Relaxed crystal structures

Nb4Al2C (Fd-3m), relaxed in r2SCAN:
{"group": "Fd-3m", "origin": 2, "cell": {"a": 11.98}, "sites": [["Nb", "16c", 0, 0, 0], ["Nb", "48f", 0.4329, 0.125, 0.125], ["Al", "32e", 0.2157, 0.2157, 0.2157], ["C", "16d", 0.5, 0.5, 0.5]]}

Nb3AlC (Cmcm), relaxed in r2SCAN:
{"group": "Cmcm", "cell": {"a": 3.247, "b": 10.867, "c": 8.532}, "sites": [["Nb", "4c", 0, 0.0462, 0.25], ["Nb", "8f", 0, 0.3687, 0.0468], ["Al", "4c", 0, 0.7453, 0.25], ["C", "4a", 0, 0, 0]]}

TiNb2C3 (C2/m), relaxed in r2SCAN:
{"group": "C2/m", "cell": {"a": 5.43, "b": 9.408, "c": 5.429, "beta": 109.45}, "sites": [["Ti", "4g", 0, 0.3332, 0], ["Nb", "2a", 0, 0, 0], ["Nb", "2d", 0, 0.5, 0.5], ["Nb", "4h", 0, 0.1685, 0.5], ["C", "4i", 0.2552, 0, 0.7534], ["C", "8j", 0.2494, 0.3314, 0.7545]]}

Nb2VC3 (C2/m), relaxed in r2SCAN:
{"group": "C2/m", "cell": {"a": 5.381, "b": 9.328, "c": 5.359, "beta": 109.52}, "sites": [["V", "4g", 0, 0.3327, 0], ["Nb", "2a", 0, 0, 0], ["Nb", "2d", 0, 0.5, 0.5], ["Nb", "4h", 0, 0.168, 0.5], ["C", "4i", 0.2594, 0, 0.7592], ["C", "8j", 0.2491, 0.3303, 0.7577]]}

TiNb4C4 (I4/m), relaxed in r2SCAN:
{"group": "I4/m", "cell": {"a": 7.023, "c": 4.48}, "sites": [["Ti", "2a", 0, 0, 0], ["Nb", "8h", 0.1857, 0.3857, 0], ["C", "8h", 0.0967, 0.705, 0]]}

TiNb4C4 (C2/m), relaxed in r2SCAN:
{"group": "C2/m", "cell": {"a": 10.418, "b": 3.134, "c": 7.686, "beta": 119.99}, "sites": [["Ti", "2a", 0, 0, 0], ["Nb", "4i", 0.2086, 0, 0.8065], ["Nb", "4i", 0.3977, 0, 0.6107], ["C", "4i", 0.1965, 0, 0.2996], ["C", "4i", 0.3996, 0, 0.0969]]}
